Relaxed structures from a DFT study of these cases:
- an inhibitor layer of bis(dimethylamino)dimethylsilane (bound by SiMe2(NMe2)2 + H* → SiC4H12N* + C2H7N) on a disordered RuO2 layer on Ru(0001), with 3.8 OH per nm² (a model of ruthenium's native oxide)
- a full inhibitor layer of bis(dimethylamino)dimethylsilane (bound by SiMe2(NMe2)2 + H* → SiC4H12N* + C2H7N) on a disordered RuO2 layer on Ru(0001), with 3.8 OH per nm² (a model of ruthenium's native oxide)

They can include metastable forms and reference structures, such as a clean host or a free molecule. Learned potentials proposed many of the starting structures, and made any amorphous part.

A slab (C8H28N2O35Ru91Si2, net moment 2.4 μB), relaxed in r2SCAN+rVV10 with the first 25 atoms held:
166
Lattice="13.485 0 0 -6.7425 11.6784 0 0 0 27.5" pbc="T T F"
Ru 1.348 0.779 6
Ru 4.045 0.779 6
Ru 6.742 0.779 6
Ru 9.439 0.779 6
Ru 12.136 0.779 6
Ru 0 3.114 6
Ru 2.697 3.114 6
Ru 5.394 3.114 6
Ru 8.091 3.114 6
Ru 10.788 3.114 6
Ru -1.349 5.45 6
Ru 1.348 5.45 6
Ru 4.045 5.45 6
Ru 6.742 5.45 6
Ru 9.439 5.45 6
Ru -2.697 7.786 6
Ru 0 7.786 6
Ru 2.697 7.786 6
Ru 5.394 7.786 6
Ru 8.091 7.786 6
Ru -4.046 10.121 6
Ru -1.349 10.121 6
Ru 1.348 10.121 6
Ru 4.045 10.121 6
Ru 6.742 10.121 6
Ru 5.385 1.557 8.029
Ru -1.349 3.902 8.05
Ru 1.335 3.897 8.023
Ru 4.029 3.903 8.039
Ru 9.43 3.886 8.013
Ru -2.683 6.222 8.037
Ru -0.029 6.241 8.035
Ru 2.728 6.242 8.048
Ru -4.042 8.547 8.039
Ru -1.349 8.571 8.045
Ru 1.359 8.57 8.039
Ru 6.745 8.557 8.021
Ru -5.378 10.922 8.032
Ru -2.705 10.894 8.04
Ru 0.011 1.542 8.085
Ru 10.797 1.542 8.053
Ru 2.667 1.563 8.072
Ru 8.095 1.551 8.064
Ru 6.743 3.887 8.052
Ru 5.409 6.213 8.078
Ru 8.077 6.235 8.061
Ru 4.076 8.591 8.07
Ru -0.003 10.891 8.056
Ru 2.709 10.87 8.082
Ru 5.392 10.921 8.061
Ru 1.343 5.531 10.013
Ru 6.682 0.757 10.105
Ru 4.035 0.888 10.117
Ru 5.421 3.077 10.098
Ru 10.711 3.064 10.052
Ru -0.041 3.203 10.09
Ru 2.583 3.175 10.128
Ru 6.77 5.365 10.147
Ru 9.437 5.427 10.06
Ru -2.693 7.746 10.089
Ru 5.436 7.713 10.149
Ru -0.018 7.8 10.097
Ru 2.783 7.803 10.107
Ru 8.164 7.78 10.128
Ru 1.25 10.041 10.143
Ru -3.998 10.073 10.102
Ru 6.821 10.261 10.051
Ru 9.456 0.834 10.153
Ru 12.181 0.842 10.203
Ru 8.107 3.05 10.152
Ru -1.321 5.428 10.202
Ru 4.097 5.463 10.161
Ru -1.3 10.129 10.16
Ru 1.32 0.833 10.278
Ru 4.249 10.075 10.278
O 2.601 10.786 11.385
O 9.465 2.357 11.606
O -0.615 4.268 11.844
O -2.745 9.894 11.792
O 1.181 6.155 11.945
O 6.54 0.688 12.042
O 3.992 1.352 11.998
O 9.49 5.102 11.991
O 2.225 3.514 12.099
O 5.678 7.448 12.06
O 8.444 7.665 12.136
O 3.008 8.035 12.095
O 12.056 1.249 12.168
Ru 6.831 8.965 12.241
O 5.107 10.042 12.221
O 1.336 1.09 12.305
Ru 4.108 3.315 12.329
O 6.818 4.864 12.296
Ru 6.562 11.444 12.343
Ru -3.901 11.535 12.346
Ru 6.678 2.602 12.448
O 4.137 5.339 12.386
Ru -0.279 7.547 12.636
Ru -3.01 8.053 12.62
Ru 1.68 9.416 12.654
Ru -2.159 5.489 12.754
Ru -0.824 10.497 12.775
O -5.391 10.298 12.904
Ru 0.922 4.667 13.153
Ru 2.632 6.466 13.248
Ru 8.221 5.894 13.268
Ru 9.127 2.91 13.54
Ru 5.755 6.058 13.503
O -1.437 8.743 13.546
O 10.942 3.732 13.561
O 5.257 2.905 13.664
O -0.528 5.91 13.76
O -3.41 6.574 13.835
O 1.275 7.879 13.817
O 0.764 10.642 13.754
O -2.464 11.222 13.876
H 7.712 0.864 13.996
Ru 11.917 2.055 14.009
O 7.551 1.824 14.137
O 10.144 1.478 14.229
O 0.239 3.135 14.346
O 7.13 7.101 14.334
O 12.762 0.199 14.368
O 4.22 7.02 14.446
O 8.368 4.35 14.461
O 2.238 5.062 14.503
H 5.307 11.256 14.578
O 5.644 4.918 15.031
H 6.423 4.338 15.092
H 4.139 6.56 15.296
H -5.062 11.228 15.433
Si -2.585 11.21 15.549
H 3.815 1.961 15.629
H -4.477 9.589 15.564
H 5.498 1.587 15.863
H 10.751 4.31 15.896
H -0.865 8.161 15.937
C -4.308 10.607 15.924
Si 0.067 3.372 15.976
C 4.49 1.263 16.127
N 11.924 2.545 16.1
H -0.875 5.682 16.108
H -2.605 8.416 16.076
H 0.662 10.012 16.187
N -1.435 10.16 16.275
H 9.862 2.869 16.409
C 10.799 3.417 16.512
H 0.844 5.624 16.475
C -1.638 8.737 16.461
H 0.048 11.632 16.53
H 1.509 1.447 16.597
C -0.104 5.1 16.608
H 12.709 0.664 16.683
H 10.937 0.792 16.711
C -0.118 10.572 16.717
C 11.873 1.316 16.919
H 2.262 3.01 16.921
C 1.322 2.455 16.966
H -4.497 10.618 17.001
H 4.359 1.363 17.208
H -1.587 8.478 17.528
H 10.922 3.703 17.561
H -0.326 5.061 17.679
H 0.002 10.387 17.794
H 11.902 1.576 17.981
H 1.023 2.393 18.016
